Relaxed point defects in Ti5Zr2Al13 (P4/mmm)

Each is one defect in a periodic cell, named by the atoms that it adds and removes. Nearby atoms may have rearranged, and its site needn't be the most stable one. Unless it was free, the lattice is the bulk crystal's, which may come from another functional.

One interstitial H atom (Al26HTi10Zr4, net moment 2 μB), relaxed in r2SCAN with the lattice free:
41
Lattice="-3.9961 -3.9961 0 -7.9922 0 0 19.9804 0 -20.6204" pbc="T T T"
H 7.995 -3.996 -20.414
Al 9.993 -1.998 -18.565
Al 13.989 -1.998 -18.565
Zr 7.995 -3.996 -18.222
Zr 11.991 -3.996 -18.227
Al 5.997 -3.996 -16.234
Al 9.994 -3.996 -16.234
Al 7.995 -1.997 -16.234
Al 11.991 -1.998 -16.234
Ti 3.999 -3.996 -14.273
Ti 7.995 -3.996 -14.276
Al 5.997 -1.998 -14.247
Al 9.993 -1.998 -14.247
Al 2.001 -3.996 -12.293
Al 5.997 -3.996 -12.293
Al 3.999 -1.998 -12.293
Al 7.995 -1.998 -12.293
Ti 0.003 -3.996 -10.32
Ti 3.999 -3.996 -10.317
Al 2.001 -1.998 -10.318
Al 5.997 -1.998 -10.318
Al -1.995 -3.996 -8.344
Al 2.001 -3.996 -8.344
Al 0.003 -1.998 -8.344
Al 3.999 -1.998 -8.344
Ti -3.993 -3.996 -6.361
Ti 0.003 -3.996 -6.363
Al -1.995 -1.998 -6.39
Al 2.001 -1.998 -6.39
Al -5.991 -3.996 -4.402
Al -1.995 -3.996 -4.402
Al -3.993 -1.998 -4.402
Al 0.003 -1.998 -4.402
Zr -7.989 -3.996 -2.41
Zr -3.993 -3.996 -2.42
Al -5.991 -1.998 -2.067
Al -1.995 -1.998 -2.067
Ti -9.96 -3.996 -0.008
Ti -6.018 -3.996 -0.008
Ti -7.989 -2.025 -0.008
Ti -3.993 -1.97 -0.008
